Relaxed structures: Fm-3m Pd(100) on P-3m1 Ti2O(01-11)

8 cells of Pd(100) on 4 of Ti2O(01-11), with [01-1] along [1-213]; the film is strained by +4.1% and +1.6% in the plane and −4.4% along its normal. The learned potential PET-MAD placed the film on the substrate, for up to three pairs of terminations. DFT then relaxed up to 6 Å on each side of the interface, with the rest of the substrate held and the rest of the film rigid, and the same atoms of each slab alone.

The interface (O24Pd48Ti48), relaxed in r2SCAN+rVV10:
120
Lattice="-1.4741 5.4488 0 -10.3184 -5.4488 0 0 0 36" pbc="T T F"
O -10.315 -4.791 6.569
O -8.841 0.658 6.569
O -5.893 0.658 6.569
O -2.945 0.658 6.569
Ti -8.84 -3.376 6.659
Ti -7.366 2.073 6.659
Ti -4.418 2.073 6.659
Ti -1.47 2.073 6.659
Ti -10.321 -0.86 6.903
Ti -7.373 -0.86 6.903
Ti -4.425 -0.86 6.903
Ti -2.951 4.588 6.903
Ti -10.318 -4.605 8.802
Ti -8.844 0.844 8.802
Ti -5.895 0.844 8.802
Ti -2.947 0.844 8.802
O -10.32 -0.68 8.966
O -7.372 -0.68 8.966
O -4.424 -0.68 8.966
O -1.475 -0.68 8.966
Ti -8.848 -2.188 9.096
Ti -5.9 -2.188 9.096
Ti -4.426 3.261 9.096
Ti -1.478 3.261 9.096
Ti -10.318 -0.322 11.057
Ti -7.37 -0.322 11.057
Ti -4.422 -0.322 11.057
Ti -1.474 -0.322 11.057
O -8.844 -1.86 11.191
O -5.896 -1.86 11.191
O -4.422 3.589 11.191
O -1.474 3.589 11.191
Ti -10.318 -3.404 11.335
Ti -7.37 -3.404 11.335
Ti -5.896 2.044 11.335
Ti -2.948 2.044 11.335
Ti -8.844 -1.512 13.302
Ti -5.896 -1.512 13.302
Ti -2.948 -1.512 13.302
Ti -1.474 3.937 13.302
O -10.313 -3.045 13.474
O -7.367 -3.044 13.475
O -5.893 2.404 13.47
O -2.942 2.402 13.469
Ti -8.834 -4.565 13.572
Ti -7.364 0.882 13.569
Ti -4.413 0.88 13.565
Ti -1.461 0.882 13.569
Ti -10.309 -2.707 15.636
Ti -7.372 -2.701 15.635
Ti -5.904 2.736 15.604
Ti -2.942 2.732 15.61
O -8.836 -4.228 15.737
O -7.366 1.224 15.732
O -4.411 1.21 15.702
O -1.458 1.206 15.713
Ti -2.926 -0.364 15.753
Ti -8.834 -0.344 15.76
Ti -5.885 -0.348 15.751
Ti -1.456 5.088 15.766
O -11.771 -0.009 17.72
O -8.832 0.044 17.707
O -5.872 0.031 17.702
O -2.913 -0.024 17.709
Ti -1.482 1.423 17.895
Ti -4.415 1.461 17.892
Ti -8.877 -3.974 18.007
Ti -7.398 1.529 18.022
Ti -4.393 -1.393 18.116
Ti -7.352 -1.324 18.135
Ti -10.281 -1.388 18.188
Ti -2.897 3.987 18.197
Pd -8.517 -2.492 20.046
Pd -0.923 2.406 20.02
Pd -5.762 -1.953 20.108
Pd -3.659 1.75 20.086
Pd -3.006 -1.095 20.237
Pd -9.225 0.299 20.184
Pd -6.417 0.904 20.181
Pd -1.696 5.087 20.221
Pd -10.204 -1.418 22.045
Pd -7.446 -0.79 22.038
Pd -1.953 0.679 22.049
Pd -9.51 -4.108 22.063
Pd -6.747 -3.502 22.096
Pd -4.7 -0.071 22.06
Pd -5.438 2.625 22.084
Pd -2.642 3.361 22.071
Pd -8.47 -2.443 23.944
Pd -5.702 -1.772 23.941
Pd -2.936 -1.081 23.932
Pd -9.213 0.268 23.949
Pd -6.447 0.943 23.944
Pd -3.675 1.64 23.941
Pd -0.911 2.334 23.943
Pd -1.652 5.061 23.939
Pd -9.482 -4.149 25.781
Pd -6.718 -3.468 25.781
Pd -10.219 -1.425 25.781
Pd -7.455 -0.744 25.781
Pd -4.692 -0.063 25.781
Pd -1.928 0.618 25.781
Pd -5.429 2.662 25.781
Pd -2.665 3.343 25.781
Pd -8.469 -2.446 27.622
Pd -5.705 -1.765 27.622
Pd -2.941 -1.084 27.622
Pd -9.206 0.279 27.622
Pd -6.442 0.96 27.622
Pd -3.678 1.641 27.622
Pd -0.914 2.322 27.622
Pd -1.651 5.046 27.622
Pd -9.482 -4.147 29.454
Pd -6.718 -3.466 29.454
Pd -10.219 -1.423 29.454
Pd -7.455 -0.742 29.454
Pd -4.691 -0.061 29.454
Pd -1.928 0.62 29.454
Pd -5.429 2.664 29.454
Pd -2.665 3.345 29.454

The strained slab of Fm-3m Pd(100) alone (Pd48), relaxed in r2SCAN+rVV10:
48
Lattice="-1.4741 5.4488 0 -10.3184 -5.4488 0 0 0 22.4" pbc="T T F"
Pd -8.459 -2.449 6.615
Pd -5.696 -1.768 6.614
Pd -2.93 -1.086 6.614
Pd -9.196 0.277 6.614
Pd -6.433 0.958 6.615
Pd -3.667 1.639 6.615
Pd -0.903 2.32 6.615
Pd -1.64 5.044 6.614
Pd -9.472 -4.152 8.454
Pd -6.709 -3.471 8.454
Pd -10.209 -1.427 8.454
Pd -7.446 -0.746 8.453
Pd -4.682 -0.066 8.452
Pd -1.917 0.616 8.453
Pd -5.419 2.659 8.453
Pd -2.655 3.341 8.453
Pd -8.459 -2.45 10.288
Pd -5.695 -1.769 10.288
Pd -2.932 -1.087 10.287
Pd -9.196 0.275 10.288
Pd -6.432 0.955 10.288
Pd -3.669 1.637 10.287
Pd -0.905 2.318 10.288
Pd -1.642 5.043 10.288
Pd -9.472 -4.153 12.123
Pd -6.709 -3.472 12.123
Pd -10.21 -1.429 12.123
Pd -7.446 -0.747 12.123
Pd -4.682 -0.066 12.123
Pd -1.918 0.615 12.123
Pd -5.419 2.658 12.123
Pd -2.655 3.339 12.123
Pd -8.459 -2.449 13.964
Pd -5.695 -1.768 13.964
Pd -2.931 -1.087 13.964
Pd -9.196 0.275 13.964
Pd -6.432 0.956 13.964
Pd -3.668 1.637 13.964
Pd -0.904 2.318 13.964
Pd -1.641 5.043 13.964
Pd -9.472 -4.151 15.796
Pd -6.709 -3.47 15.796
Pd -10.209 -1.427 15.796
Pd -7.446 -0.745 15.796
Pd -4.682 -0.064 15.796
Pd -1.918 0.617 15.796
Pd -5.419 2.66 15.796
Pd -2.655 3.341 15.796
